Relaxed surfaces of Sc5Si6 (Cmmm)

Miller indices refer to the conventional cell with roughly a = 3.7 Å, b = 27.1 Å, c = 3.9 Å. A slab's termination, or an adsorbate's site, needn't be the most stable one. Unless it was free, the lattice is the bulk crystal's, which may come from another functional.

A (010) slab with Sc2Si2 beyond the crystal's formula (12 Sc and 14 Si atoms), relaxed in r2SCAN:
26
Lattice="5.4087 0 0 0.354 5.3971 0 0 0 30.5533" pbc="T T F"
Si 1.44 1.35 7.447
Sc 4.145 1.349 8.754
Sc 1.618 4.048 8.754
Si 4.322 4.048 9.506
Si 1.441 1.349 9.701
Si 5.565 2.72 11.12
Si 3.079 5.375 11.119
Sc 0.005 0.004 11.704
Sc 2.877 2.694 11.704
Sc 2.695 0.01 13.895
Sc 0.186 2.689 13.895
Si 2.885 2.702 14.481
Si 5.76 5.394 14.481
Si 4.142 1.346 16.072
Si 1.621 4.051 16.072
Sc 1.432 1.359 16.658
Sc 4.331 4.038 16.658
Sc 4.15 1.354 18.849
Sc 1.613 4.043 18.849
Si 1.461 1.328 19.433
Si 4.302 4.07 19.434
Si 0.177 2.699 20.853
Si 2.704 0 21.048
Sc 0 0 21.799
Sc 2.881 2.699 21.799
Si 0.177 2.698 23.106

A (010) slab with Sc beyond the crystal's formula (6 Sc and 6 Si atoms), relaxed in r2SCAN:
12
Lattice="3.6973 0 0 0 3.9477 0 0 0 28.2867" pbc="T T F"
Sc 0 0 7.935
Si 1.849 1.974 8.344
Si 0 1.974 9.993
Sc 1.849 0 10.57
Sc 0 1.974 12.766
Si 1.849 0 13.353
Si 0 0 14.934
Sc 1.849 1.974 15.521
Sc 0 0 17.717
Si 1.849 1.974 18.294
Si 0 1.974 19.943
Sc 1.849 0 20.352

A (010) slab with Sc2Si2 beyond the crystal's formula (7 Sc and 8 Si atoms), relaxed in r2SCAN:
15
Lattice="3.6973 0 0 0 3.9477 0 0 0 31.031" pbc="T T F"
Sc 0 1.974 7.565
Si 1.849 0 7.985
Si 0 0 9.626
Sc 1.849 1.974 10.194
Sc 0 0 12.422
Si 1.849 1.974 12.921
Si 0 1.974 14.382
Sc 1.849 0 15.516
Si 0 1.974 16.649
Si 1.849 1.974 18.11
Sc 0 0 18.609
Sc 1.849 1.974 20.837
Si 0 0 21.405
Si 1.849 0 23.046
Sc 0 1.974 23.466
